Relaxed structures from a DFT study of an adatom of Ru on free-standing monolayer 2H-MoTe2

They can include metastable forms and reference structures, such as a clean host or a free molecule. Learned potentials proposed many of the starting structures, and made any amorphous part.

A slab (Mo36RuTe72, charge -2), relaxed in HSE06:
109
Lattice="21.0747 0 0 -10.5374 18.2512 0 0 0 20" pbc="T T F"
Te 3.501 2.021 7.639
Te 7.013 2.022 7.62
Te 10.537 2.025 7.608
Te 14.062 2.022 7.62
Te 17.573 2.022 7.636
Te -1.75 5.068 7.621
Te 1.751 5.069 7.62
Te 5.258 5.062 7.62
Te 8.777 5.067 7.609
Te 12.297 5.067 7.608
Te 15.817 5.062 7.619
Te -3.508 8.116 7.603
Te 0 8.109 7.613
Te 3.508 8.116 7.604
Te 7.022 8.113 7.608
Te 10.537 8.116 7.608
Te 14.053 8.113 7.608
Te -5.263 11.155 7.602
Te -1.753 11.155 7.604
Te 1.754 11.155 7.603
Te 5.263 11.155 7.603
Te 8.783 11.167 7.62
Te 12.292 11.166 7.619
Te -7.024 14.202 7.622
Te -3.515 14.197 7.614
Te 0.001 14.193 7.603
Te 3.516 14.197 7.615
Te 7.024 14.202 7.621
Te 10.537 14.207 7.636
Te -5.273 17.233 7.621
Te -1.755 17.231 7.604
Te 1.755 17.231 7.603
Te 5.273 17.233 7.621
Te 0 1.988 7.726
Te -8.817 17.257 7.726
Te 8.817 17.258 7.728
Mo 3.561 0.009 9.433
Mo 17.512 0.012 9.432
Mo 5.265 3.039 9.413
Mo 8.782 3.039 9.394
Mo 12.292 3.04 9.393
Mo 15.811 3.04 9.412
Mo 1.79 3.082 9.432
Mo 19.284 3.079 9.432
Mo -3.508 6.105 9.397
Mo 0.001 6.096 9.411
Mo 3.508 6.105 9.397
Mo 7.023 6.086 9.393
Mo 10.538 6.084 9.391
Mo 14.051 6.085 9.393
Mo -5.261 9.13 9.39
Mo -1.756 9.134 9.392
Mo 1.756 9.135 9.392
Mo 5.263 9.13 9.39
Mo 8.779 9.125 9.393
Mo 12.296 9.126 9.393
Mo -7.003 12.16 9.397
Mo -3.505 12.163 9.392
Mo 0.001 12.168 9.391
Mo 3.506 12.162 9.393
Mo 7.004 12.161 9.398
Mo 10.538 12.173 9.413
Mo -5.258 15.204 9.412
Mo -1.748 15.205 9.393
Mo 1.749 15.205 9.393
Mo 5.26 15.204 9.412
Mo 8.768 15.159 9.433
Mo 12.306 15.161 9.433
Mo -3.496 18.236 9.397
Mo 0.001 18.244 9.39
Mo 3.496 18.236 9.398
Mo 0.002 0.002 9.533
Te 3.513 2.028 11.22
Te 7.028 2.021 11.182
Te 10.537 2.023 11.176
Te 14.047 2.021 11.181
Te 17.561 2.029 11.221
Te -1.767 5.105 11.203
Te 1.768 5.106 11.205
Te 5.264 5.076 11.182
Te 8.78 5.069 11.175
Te 12.295 5.069 11.176
Te 15.811 5.076 11.181
Te -3.511 8.125 11.182
Te 0 8.126 11.183
Te 3.511 8.125 11.182
Te 7.021 8.114 11.175
Te 10.538 8.113 11.176
Te 14.055 8.114 11.175
Te -5.256 11.148 11.183
Te 5.257 11.148 11.183
Te -1.752 11.156 11.18
Te 1.753 11.156 11.18
Te 8.774 11.154 11.181
Te 12.302 11.154 11.181
Te -7 14.168 11.203
Te -3.5 14.188 11.183
Te 0 14.191 11.181
Te 3.501 14.188 11.183
Te 7.001 14.168 11.205
Te 10.538 14.193 11.223
Te -5.232 17.229 11.205
Te -1.745 17.229 11.183
Te 1.746 17.229 11.183
Te 5.233 17.23 11.205
Te 0 2.19 11.329
Te -8.643 17.156 11.331
Te 8.644 17.157 11.328
Ru 0 0.001 12.398

A slab (Mo36RuTe72, net moment 2 μB), relaxed in r2SCAN+rVV10:
109
Lattice="21.2375 0 0 -10.6187 18.3922 0 0 0 20" pbc="T T F"
Te -0.001 2.263 8.069
Te -6.915 14.211 8.083
Te 6.925 14.218 8.08
Te 7.071 2.04 8.22
Te 10.616 2.047 8.204
Te 14.161 2.042 8.22
Te 3.526 2.072 8.205
Te 17.704 2.077 8.202
Te 5.315 5.12 8.199
Te 8.85 5.105 8.204
Te 12.383 5.106 8.204
Te 15.918 5.122 8.199
Te -1.788 5.172 8.206
Te 1.785 5.173 8.205
Te -3.533 8.185 8.193
Te 0 8.2 8.197
Te 3.533 8.186 8.193
Te 7.073 8.162 8.2
Te 10.618 8.177 8.22
Te 14.163 8.162 8.2
Te -5.275 11.203 8.213
Te -1.756 11.237 8.2
Te 1.759 11.239 8.199
Te 5.279 11.207 8.212
Te 8.821 11.227 8.204
Te 12.418 11.227 8.206
Te -3.49 14.295 8.213
Te 0.001 14.3 8.196
Te 3.495 14.299 8.213
Te -5.298 17.349 8.207
Te -1.761 17.373 8.202
Te 1.756 17.374 8.201
Te 5.29 17.354 8.203
Te 10.631 14.268 8.289
Te -8.851 17.394 8.269
Te 8.843 17.411 8.278
Mo 3.602 0.04 9.999
Mo 10.616 0.007 10.002
Mo 17.621 0.047 9.997
Mo -0.014 0.481 9.988
Mo -1.744 3.128 9.996
Mo 1.737 3.13 9.996
Mo 5.291 3.09 9.999
Mo 8.85 3.067 10.001
Mo 12.382 3.068 10.001
Mo 15.94 3.092 9.999
Mo 7.082 6.127 10
Mo 10.617 6.124 10.001
Mo 14.152 6.127 10.001
Mo -0.001 6.175 9.998
Mo 3.56 6.164 9.999
Mo 17.675 6.165 9.999
Mo -1.767 9.203 10.001
Mo 1.767 9.205 10
Mo 5.297 9.168 10.001
Mo 8.82 9.193 10.001
Mo 12.416 9.192 10.002
Mo 15.941 9.166 10.002
Mo -3.51 12.246 10.003
Mo 3.514 12.249 10.002
Mo 10.618 12.159 10.005
Mo -7.025 12.258 10.005
Mo 0.001 12.261 10.002
Mo 7.031 12.261 10.003
Mo -8.465 15.069 10.011
Mo 8.468 15.089 10.005
Mo -5.283 15.276 10.005
Mo -1.737 15.333 10.003
Mo 1.738 15.334 10.002
Mo 5.287 15.286 10.003
Ru 10.615 16.344 9.996
Mo -3.532 18.368 10.002
Mo 3.526 18.37 10.002
Te 10.632 14.266 11.715
Te -8.85 17.387 11.727
Te 8.844 17.406 11.717
Te 7.069 2.041 11.782
Te 10.616 2.048 11.799
Te 14.162 2.043 11.782
Te 3.523 2.072 11.791
Te 17.707 2.077 11.793
Te 5.314 5.119 11.8
Te 8.85 5.106 11.798
Te 12.383 5.106 11.798
Te 15.92 5.121 11.801
Te -1.787 5.169 11.789
Te 1.784 5.17 11.79
Te -3.532 8.183 11.808
Te 0 8.197 11.803
Te 3.532 8.184 11.807
Te 7.072 8.161 11.802
Te 10.617 8.176 11.783
Te 14.163 8.16 11.803
Te -5.274 11.201 11.794
Te -1.755 11.236 11.804
Te 1.759 11.237 11.804
Te 5.278 11.206 11.792
Te 8.82 11.224 11.803
Te 12.417 11.224 11.803
Te -3.489 14.294 11.794
Te 0.002 14.299 11.809
Te 3.495 14.298 11.792
Te -5.299 17.352 11.796
Te -1.761 17.374 11.803
Te 1.757 17.375 11.803
Te 5.292 17.355 11.798
Te -0.001 2.253 11.917
Te -6.909 14.207 11.931
Te 6.923 14.216 11.927

A slab (Mo36RuTe72, net moment 2 μB), relaxed in HSE06:
109
Lattice="21.0747 0 0 -10.5374 18.2512 0 0 0 20" pbc="T T F"
Te 0 2.249 8.083
Te -6.861 14.098 8.088
Te 6.863 14.098 8.089
Te 7.019 2.022 8.228
Te 10.538 2.029 8.21
Te 14.056 2.022 8.228
Te 3.503 2.058 8.213
Te 17.572 2.059 8.213
Te -1.773 5.134 8.214
Te 1.774 5.134 8.214
Te 5.277 5.08 8.206
Te 8.785 5.063 8.21
Te 12.29 5.063 8.21
Te 15.799 5.08 8.206
Te -3.505 8.12 8.2
Te 0.001 8.135 8.204
Te 3.506 8.12 8.2
Te 7.018 8.093 8.206
Te 10.538 8.11 8.229
Te 14.058 8.093 8.207
Te -5.234 11.113 8.217
Te -1.743 11.149 8.206
Te 1.744 11.149 8.206
Te 5.235 11.114 8.218
Te 8.75 11.133 8.21
Te 12.326 11.133 8.21
Te -3.464 14.183 8.219
Te 0.001 14.186 8.202
Te 3.465 14.183 8.219
Te -5.251 17.215 8.212
Te -1.743 17.237 8.207
Te 1.744 17.237 8.207
Te 5.251 17.215 8.212
Te 10.539 14.148 8.303
Te -8.779 17.266 8.284
Te 8.78 17.268 8.285
Mo 3.587 0.041 9.999
Mo 10.538 0.005 10.001
Mo 17.488 0.043 9.999
Mo 0 0.481 9.995
Mo 8.786 3.04 10.001
Mo 12.289 3.041 10.001
Mo -1.73 3.109 9.998
Mo 1.73 3.109 9.998
Mo 5.253 3.066 10
Mo 15.822 3.067 10
Mo 0.001 6.128 10
Mo 3.535 6.116 10
Mo 7.03 6.076 10.001
Mo 10.538 6.072 10.001
Mo 14.045 6.076 10.001
Mo 17.54 6.116 10
Mo -1.753 9.131 10.001
Mo 1.754 9.131 10.001
Mo 5.256 9.092 10.001
Mo 8.75 9.117 10.001
Mo 12.325 9.117 10.001
Mo 15.82 9.092 10.001
Mo -3.484 12.149 10.002
Mo 3.484 12.149 10.002
Mo 10.537 12.051 10.002
Mo -6.97 12.157 10.002
Mo 0.001 12.164 10.001
Mo 6.972 12.157 10.002
Mo -8.403 14.954 10.004
Mo 8.404 14.958 10.004
Mo -5.241 15.162 10.002
Mo -1.722 15.212 10.002
Mo 1.723 15.212 10.002
Mo 5.241 15.161 10.002
Ru 10.538 16.217 9.997
Mo -3.5 18.222 10.001
Mo 3.5 18.223 10.001
Te 10.539 14.147 11.698
Te -8.779 17.263 11.713
Te 8.781 17.265 11.713
Te 7.019 2.023 11.773
Te 10.538 2.029 11.792
Te 14.057 2.023 11.773
Te 3.501 2.058 11.785
Te 17.574 2.059 11.786
Te -1.772 5.132 11.784
Te 1.773 5.132 11.785
Te 5.276 5.079 11.794
Te 8.785 5.063 11.791
Te 12.29 5.063 11.791
Te 15.799 5.08 11.794
Te -3.504 8.119 11.801
Te 0.001 8.133 11.796
Te 3.505 8.119 11.801
Te 7.018 8.093 11.796
Te 10.538 8.11 11.773
Te 14.058 8.093 11.795
Te -5.233 11.112 11.786
Te -1.743 11.148 11.797
Te 1.744 11.148 11.797
Te 5.235 11.113 11.785
Te 8.75 11.131 11.794
Te 12.326 11.132 11.794
Te -3.463 14.183 11.784
Te 0.001 14.186 11.801
Te 3.464 14.183 11.785
Te -5.251 17.216 11.79
Te -1.743 17.237 11.795
Te 1.744 17.237 11.795
Te 5.252 17.216 11.789
Te 0 2.245 11.912
Te -6.859 14.097 11.917
Te 6.862 14.098 11.917

A slab (Mo36RuTe72, charge +1, net moment 3 μB), relaxed in HSE06:
109
Lattice="21.0747 0 0 -10.5374 18.2512 0 0 0 20" pbc="T T F"
Te 10.537 2.03 7.441
Te 8.782 5.071 7.439
Te 12.292 5.071 7.439
Te -3.515 8.112 7.441
Te 3.514 8.112 7.441
Te 7.027 8.11 7.441
Te 10.537 8.11 7.439
Te 14.047 8.11 7.442
Te -5.27 11.151 7.441
Te -1.758 11.153 7.442
Te 1.757 11.153 7.442
Te 5.269 11.151 7.441
Te -0.001 14.197 7.442
Te -1.755 17.239 7.441
Te 1.754 17.239 7.441
Te 0 2.025 7.511
Te 3.518 2.031 7.459
Te 7.024 2.031 7.452
Te 14.05 2.031 7.452
Te 17.556 2.031 7.459
Te -1.763 5.066 7.46
Te 1.762 5.066 7.459
Te 5.271 5.067 7.452
Te 15.803 5.068 7.452
Te 0 8.102 7.451
Te 8.784 11.152 7.452
Te 12.29 11.152 7.452
Te -7.031 14.192 7.46
Te -3.521 14.2 7.452
Te 3.52 14.2 7.452
Te 7.03 14.192 7.459
Te 10.537 14.189 7.458
Te -8.784 17.239 7.511
Te -5.269 17.244 7.459
Te 5.268 17.244 7.459
Te 8.783 17.239 7.511
Mo 7.035 0.001 9.238
Mo 10.537 0.002 9.23
Mo 14.039 0 9.238
Mo 5.269 3.042 9.249
Mo 8.784 3.046 9.232
Mo 12.29 3.046 9.232
Mo 15.805 3.042 9.249
Mo -3.519 6.093 9.239
Mo 0 6.074 9.246
Mo 3.518 6.092 9.238
Mo 7.03 6.084 9.232
Mo 10.537 6.084 9.229
Mo 14.044 6.084 9.232
Mo -1.76 9.124 9.232
Mo 1.759 9.125 9.232
Mo 5.27 9.125 9.23
Mo 8.783 9.12 9.232
Mo 12.29 9.12 9.232
Mo 15.804 9.125 9.23
Mo -7.02 12.157 9.239
Mo -3.516 12.164 9.232
Mo 0 12.167 9.229
Mo 3.515 12.164 9.231
Mo 7.019 12.158 9.238
Mo 10.537 12.167 9.249
Mo -5.277 15.214 9.246
Mo -1.756 15.213 9.232
Mo 1.754 15.213 9.231
Mo 5.277 15.214 9.246
Mo 0 0 9.301
Mo 3.538 0.025 9.267
Mo 17.535 0.025 9.267
Mo 1.791 3.052 9.267
Mo 19.283 3.051 9.267
Mo 8.79 15.173 9.267
Mo 12.284 15.174 9.268
Te 7.04 2.031 11.026
Te 10.537 2.03 11.02
Te 14.034 2.031 11.026
Te 0 2.114 11.033
Te -1.775 5.101 11.039
Te 1.774 5.101 11.039
Te 5.279 5.081 11.026
Te 8.785 5.072 11.021
Te 12.289 5.072 11.021
Te 15.795 5.081 11.026
Te -3.517 8.121 11.024
Te 0 8.118 11.021
Te 3.517 8.122 11.024
Te 7.026 8.111 11.02
Te 10.537 8.106 11.021
Te 14.048 8.111 11.019
Te -5.263 11.144 11.024
Te 5.262 11.144 11.024
Te 8.776 11.138 11.025
Te 12.298 11.138 11.026
Te -1.755 11.154 11.018
Te 1.755 11.154 11.018
Te -7.007 14.164 11.039
Te -3.507 14.192 11.021
Te -0.001 14.194 11.019
Te 3.506 14.192 11.02
Te 7.006 14.164 11.039
Te -8.707 17.195 11.033
Te -5.233 17.237 11.039
Te -1.746 17.236 11.024
Te 1.745 17.236 11.024
Te 5.232 17.237 11.039
Te 8.706 17.194 11.033
Te 3.539 2.043 11.06
Te 17.535 2.043 11.061
Te 10.537 14.165 11.061
Ru -0.002 -0.001 12.561

A slab (Mo36RuTe72, net moment 2 μB), relaxed in HSE06:
109
Lattice="21.0747 0 0 -10.5374 18.2512 0 0 0 20" pbc="T T F"
Te 0 2.01 7.598
Te 3.511 2.02 7.578
Te 7.026 2.028 7.558
Te 10.538 2.028 7.559
Te 14.052 2.019 7.578
Te 17.564 2.01 7.598
Te -1.756 5.055 7.576
Te 1.756 5.069 7.559
Te 5.27 5.069 7.562
Te 8.782 5.069 7.559
Te 12.293 5.069 7.562
Te 15.808 5.069 7.56
Te -3.513 8.111 7.562
Te 0.001 8.111 7.562
Te 3.513 8.112 7.559
Te 7.032 8.117 7.577
Te 10.532 8.117 7.578
Te 14.05 8.113 7.56
Te -5.281 11.16 7.576
Te -1.756 11.154 7.562
Te 1.769 11.16 7.575
Te 5.284 11.162 7.597
Te 8.782 11.158 7.603
Te 12.279 11.163 7.598
Te -7.04 14.203 7.598
Te -3.513 14.194 7.559
Te 0.001 14.194 7.559
Te 3.528 14.203 7.597
Te -8.785 17.234 7.603
Te -5.276 17.239 7.578
Te -1.756 17.238 7.562
Te 1.765 17.239 7.577
Te 5.274 17.234 7.603
Te 7.074 14.223 7.723
Te 10.49 14.223 7.723
Te 8.782 17.181 7.723
Mo 8.782 3.041 9.346
Mo 3.51 6.085 9.347
Mo 14.053 6.085 9.347
Mo -1.756 9.125 9.348
Mo -1.756 15.205 9.347
Mo 0.051 0.011 9.418
Mo 3.511 -0.002 9.381
Mo 7.029 0.005 9.351
Mo 10.535 0.004 9.35
Mo 17.513 0.011 9.418
Mo -1.756 3.037 9.38
Mo 5.275 3.042 9.35
Mo 12.288 3.042 9.351
Mo 1.764 3.058 9.36
Mo 15.8 3.057 9.36
Mo -3.515 6.084 9.351
Mo 0.004 6.084 9.351
Mo 7.028 6.078 9.35
Mo 10.536 6.078 9.351
Mo -5.269 9.122 9.351
Mo 1.757 9.122 9.351
Mo 5.259 9.11 9.36
Mo 8.781 9.127 9.381
Mo 12.304 9.111 9.36
Mo 7.04 12.118 9.418
Mo 10.523 12.118 9.418
Mo -3.51 12.169 9.351
Mo -0.002 12.169 9.351
Mo 3.516 12.169 9.379
Mo 14.047 12.169 9.38
Mo -8.745 15.247 9.418
Mo -5.25 15.207 9.36
Mo 1.739 15.208 9.36
Mo 5.234 15.246 9.418
Mo 3.515 18.249 9.381
Mo 8.782 15.209 9.577
Te 3.524 2.043 11.147
Te 7.03 2.03 11.138
Te 10.533 2.03 11.137
Te 14.039 2.042 11.147
Te -1.756 5.083 11.145
Te 1.761 5.084 11.144
Te 5.269 5.07 11.134
Te 8.782 5.064 11.137
Te 12.295 5.07 11.135
Te 15.802 5.084 11.143
Te -3.51 8.113 11.137
Te -0.002 8.113 11.137
Te 3.503 8.1 11.143
Te 7.018 8.094 11.147
Te 10.545 8.094 11.147
Te 14.061 8.1 11.143
Te -5.256 11.146 11.145
Te 1.745 11.146 11.145
Te -1.756 11.151 11.137
Te -3.497 14.192 11.144
Te -0.014 14.192 11.143
Te -5.249 17.239 11.147
Te -1.756 17.236 11.134
Te 1.738 17.239 11.147
Te 0.028 2.073 11.171
Te 17.536 2.072 11.171
Te 5.243 11.107 11.17
Te 8.781 11.12 11.213
Te 12.32 11.108 11.171
Te -6.972 14.196 11.171
Te 3.46 14.196 11.17
Te -8.751 17.254 11.213
Te 5.24 17.253 11.213
Te 6.843 14.09 11.297
Te 10.719 14.091 11.295
Te 8.782 17.446 11.295
Ru 8.781 15.208 12.442

A slab (Mo36RuTe72, charge +1, net moment 3 μB), relaxed in rev-vdW-DF2:
109
Lattice="21.2289 0 0 -10.6145 18.3848 0 0 0 20" pbc="T T F"
Te 0.005 2.032 7.517
Te 3.541 2.038 7.507
Te 7.078 2.044 7.493
Te 10.612 2.045 7.492
Te 14.149 2.041 7.506
Te 17.685 2.034 7.516
Te -1.769 5.094 7.509
Te 1.771 5.105 7.496
Te 5.309 5.105 7.496
Te 8.844 5.105 7.494
Te 12.38 5.107 7.496
Te 15.919 5.108 7.495
Te -3.539 8.17 7.499
Te 0.002 8.169 7.499
Te 3.539 8.169 7.496
Te 7.081 8.17 7.507
Te 10.608 8.17 7.507
Te 14.15 8.171 7.496
Te -5.317 11.241 7.509
Te -1.768 11.236 7.5
Te 1.78 11.241 7.509
Te 5.318 11.235 7.518
Te 8.845 11.229 7.507
Te 12.373 11.235 7.519
Te -7.079 14.308 7.519
Te -3.536 14.302 7.496
Te 0 14.301 7.495
Te 3.543 14.309 7.517
Te -8.838 17.365 7.506
Te -5.307 17.369 7.507
Te -1.768 17.367 7.496
Te 1.77 17.37 7.506
Te 5.301 17.367 7.504
Te 7.092 14.308 7.583
Te 10.6 14.308 7.582
Te 8.845 17.345 7.583
Mo 7.081 0.007 9.309
Mo 10.612 0.008 9.309
Mo 14.156 -0.001 9.327
Mo 17.644 -0.001 9.345
Mo 19.46 3.049 9.327
Mo 1.778 3.072 9.315
Mo 5.314 3.064 9.31
Mo 8.845 3.064 9.307
Mo 12.376 3.065 9.309
Mo 15.913 3.074 9.315
Mo 0.004 6.125 9.311
Mo 3.539 6.127 9.308
Mo 7.078 6.122 9.31
Mo 10.61 6.123 9.31
Mo 14.151 6.128 9.308
Mo 17.686 6.126 9.31
Mo -1.768 9.192 9.309
Mo 1.773 9.189 9.311
Mo 5.304 9.181 9.316
Mo 8.845 9.196 9.328
Mo 12.385 9.18 9.316
Mo 15.917 9.19 9.311
Mo 7.1 12.218 9.348
Mo 10.591 12.218 9.348
Mo -3.537 12.261 9.311
Mo 0.001 12.262 9.31
Mo 3.55 12.264 9.327
Mo 14.143 12.263 9.328
Mo -5.294 15.326 9.316
Mo -1.768 15.323 9.308
Mo 1.757 15.326 9.315
Mo -8.823 15.36 9.348
Mo 5.285 15.362 9.346
Mo -10.568 18.382 9.347
Mo -7.079 18.382 9.328
Mo 8.845 15.321 9.407
Te 7.081 2.046 11.122
Te 10.61 2.047 11.122
Te 0.022 2.071 11.139
Te 3.55 2.053 11.126
Te 14.14 2.055 11.125
Te 17.668 2.072 11.139
Te -1.769 5.11 11.122
Te 1.774 5.114 11.125
Te 5.308 5.105 11.12
Te 8.844 5.101 11.122
Te 12.381 5.107 11.119
Te 15.916 5.116 11.125
Te -3.537 8.171 11.12
Te 0 8.17 11.12
Te 3.533 8.161 11.125
Te 7.072 8.155 11.126
Te 10.616 8.155 11.127
Te 14.157 8.162 11.125
Te -5.302 11.233 11.123
Te -1.768 11.234 11.12
Te 1.766 11.233 11.123
Te 5.292 11.201 11.14
Te 12.398 11.201 11.14
Te -7.037 14.304 11.14
Te -3.526 14.3 11.125
Te -0.009 14.3 11.125
Te 3.501 14.305 11.138
Te -5.29 17.369 11.127
Te -1.768 17.367 11.119
Te 1.754 17.37 11.126
Te 8.845 11.204 11.175
Te 6.975 14.242 11.168
Te 10.716 14.241 11.169
Te -8.818 17.378 11.174
Te 5.28 17.38 11.173
Te 8.844 17.481 11.167
Ru 8.845 15.322 12.508

A slab (Mo36RuTe72, net moment 2 μB), relaxed in rev-vdW-DF2:
109
Lattice="21.2289 0 0 -10.6145 18.3848 0 0 0 20" pbc="T T F"
Te 3.532 2.039 7.6
Te 7.066 2.045 7.581
Te 10.614 2.043 7.564
Te 14.162 2.045 7.582
Te 17.696 2.039 7.599
Te -1.767 5.086 7.602
Te 1.767 5.087 7.602
Te 5.304 5.097 7.581
Te 8.845 5.106 7.561
Te 12.383 5.106 7.561
Te 15.924 5.097 7.581
Te -3.537 8.169 7.564
Te -0.001 8.156 7.58
Te 3.536 8.169 7.564
Te 7.076 8.17 7.564
Te 10.614 8.171 7.561
Te 14.152 8.17 7.565
Te -5.309 11.237 7.563
Te -1.771 11.234 7.567
Te 1.769 11.234 7.567
Te 5.308 11.237 7.563
Te 8.852 11.242 7.582
Te 12.376 11.242 7.581
Te -7.093 14.311 7.602
Te -3.552 14.306 7.58
Te -0.001 14.3 7.567
Te 3.551 14.306 7.581
Te 7.092 14.311 7.601
Te 10.614 14.305 7.599
Te -5.327 17.372 7.602
Te -1.772 17.363 7.564
Te 1.771 17.363 7.563
Te 5.325 17.371 7.601
Te 0 1.986 7.723
Te -8.895 17.391 7.722
Te 8.893 17.391 7.723
Mo 3.565 0.044 9.442
Mo 7.091 0 9.386
Mo 14.136 -0.001 9.386
Mo 17.661 0.044 9.442
Mo 1.821 3.067 9.442
Mo 5.3 3.06 9.406
Mo 8.847 3.068 9.376
Mo 12.38 3.069 9.376
Mo 15.928 3.06 9.406
Mo 19.407 3.066 9.442
Mo -3.546 6.142 9.386
Mo 0 6.123 9.407
Mo 3.545 6.142 9.386
Mo 7.082 6.128 9.376
Mo 10.614 6.128 9.371
Mo 14.146 6.127 9.376
Mo -5.305 9.194 9.373
Mo -1.773 9.192 9.378
Mo 1.771 9.193 9.378
Mo 5.305 9.194 9.373
Mo 8.848 9.186 9.376
Mo 12.38 9.187 9.376
Mo -7.069 12.243 9.386
Mo 7.067 12.243 9.386
Mo -3.54 12.253 9.378
Mo 0 12.256 9.375
Mo 3.539 12.253 9.378
Mo 10.614 12.264 9.406
Mo -5.312 15.323 9.407
Mo -1.768 15.323 9.378
Mo 1.766 15.323 9.378
Mo 5.312 15.323 9.406
Mo 8.869 15.272 9.442
Mo 12.358 15.273 9.442
Mo 0 18.382 9.373
Mo 0 0 9.588
Te 7.092 2.046 11.196
Te 10.614 2.042 11.183
Te 14.135 2.046 11.195
Te -1.797 5.148 11.218
Te 1.796 5.148 11.218
Te 5.318 5.119 11.195
Te 8.85 5.109 11.185
Te 12.378 5.109 11.186
Te 15.91 5.119 11.196
Te -3.543 8.184 11.192
Te -0.001 8.184 11.195
Te 3.542 8.184 11.192
Te 7.076 8.171 11.183
Te 10.614 8.165 11.186
Te 14.152 8.171 11.182
Te -5.299 11.224 11.192
Te -1.768 11.236 11.187
Te 1.767 11.236 11.187
Te 5.298 11.224 11.192
Te 8.839 11.219 11.195
Te 12.388 11.219 11.195
Te -7.055 14.255 11.218
Te -3.528 14.292 11.195
Te -0.001 14.297 11.187
Te 3.527 14.293 11.194
Te 7.054 14.255 11.218
Te -5.259 17.366 11.218
Te -1.756 17.361 11.192
Te 1.755 17.361 11.192
Te 5.257 17.366 11.218
Te 3.563 2.057 11.267
Te 17.665 2.057 11.267
Te 10.614 14.27 11.268
Te 0 2.258 11.36
Te -8.66 17.255 11.361
Te 8.657 17.255 11.36
Ru -0.001 -0.001 12.439

A slab (Mo36RuTe72, charge -1, net moment 1 μB), relaxed in rev-vdW-DF2:
109
Lattice="21.2289 0 0 -10.6145 18.3848 0 0 0 20" pbc="T T F"
Te 3.513 2.028 7.629
Te 7.057 2.038 7.596
Te 10.609 2.04 7.582
Te 14.161 2.043 7.6
Te 17.689 2.041 7.604
Te -1.767 5.101 7.607
Te 1.762 5.103 7.601
Te 5.293 5.092 7.597
Te 8.836 5.102 7.583
Te 12.38 5.105 7.578
Te 15.924 5.101 7.589
Te -3.534 8.175 7.572
Te 0.001 8.168 7.587
Te 3.536 8.174 7.58
Te 7.072 8.168 7.582
Te 10.611 8.17 7.578
Te 14.152 8.171 7.58
Te -5.302 11.236 7.572
Te -1.763 11.238 7.578
Te 1.774 11.24 7.579
Te 5.309 11.24 7.579
Te 8.85 11.243 7.6
Te 12.38 11.24 7.589
Te -7.079 14.304 7.607
Te -3.539 14.301 7.587
Te 0.007 14.3 7.579
Te 3.555 14.309 7.599
Te 7.092 14.314 7.608
Te 10.613 14.3 7.605
Te -5.313 17.359 7.601
Te -1.767 17.359 7.58
Te 1.773 17.362 7.578
Te 5.328 17.37 7.609
Te -0.01 2.004 7.71
Te -8.882 17.374 7.708
Te 8.908 17.4 7.756
Mo 17.647 0.051 9.448
Mo 1.782 3.101 9.445
Mo 5.295 3.056 9.418
Mo 8.84 3.06 9.392
Mo 12.375 3.067 9.391
Mo 15.929 3.07 9.415
Mo 19.402 3.08 9.438
Mo 0.003 6.141 9.412
Mo 3.534 6.145 9.398
Mo 7.07 6.126 9.392
Mo 10.611 6.127 9.387
Mo 14.147 6.127 9.388
Mo -3.547 6.152 9.393
Mo -5.3 9.196 9.383
Mo -1.77 9.198 9.388
Mo 1.769 9.202 9.391
Mo 5.305 9.197 9.389
Mo 8.844 9.184 9.391
Mo 12.38 9.189 9.388
Mo -7.06 12.237 9.393
Mo -3.533 12.253 9.388
Mo 0.006 12.259 9.389
Mo 3.54 12.253 9.394
Mo 7.062 12.252 9.4
Mo 10.624 12.261 9.415
Mo -5.293 15.316 9.412
Mo -1.761 15.316 9.391
Mo 1.767 15.324 9.393
Mo 5.318 15.327 9.42
Mo 8.867 15.258 9.448
Mo 12.371 15.264 9.437
Mo -7.037 18.377 9.445
Mo -3.524 18.373 9.398
Mo 0.003 18.38 9.388
Mo 3.526 18.375 9.4
Mo 0.054 0.029 9.575
Te 3.53 2.038 11.248
Te 7.078 2.036 11.208
Te 10.61 2.039 11.198
Te 14.141 2.045 11.202
Te 5.302 5.111 11.208
Te 8.842 5.105 11.197
Te 12.379 5.109 11.198
Te 15.915 5.122 11.205
Te -1.793 5.152 11.218
Te 1.782 5.155 11.233
Te -3.54 8.187 11.202
Te -0.001 8.19 11.206
Te 3.539 8.186 11.204
Te 7.072 8.169 11.198
Te 10.613 8.167 11.198
Te 14.155 8.173 11.19
Te -5.294 11.225 11.201
Te -1.764 11.238 11.197
Te 1.769 11.24 11.202
Te 5.3 11.228 11.208
Te 8.842 11.225 11.202
Te 12.394 11.222 11.205
Te -7.048 14.256 11.218
Te -3.521 14.288 11.206
Te 0.004 14.297 11.202
Te 3.533 14.296 11.205
Te 7.061 14.264 11.235
Te -5.258 17.35 11.232
Te -1.755 17.356 11.203
Te 1.759 17.361 11.208
Te 5.269 17.368 11.235
Te 17.671 2.062 11.27
Te 10.622 14.275 11.269
Te -0.022 2.248 11.36
Te -8.676 17.242 11.36
Te 8.687 17.274 11.367
Ru 0.028 0.014 12.428
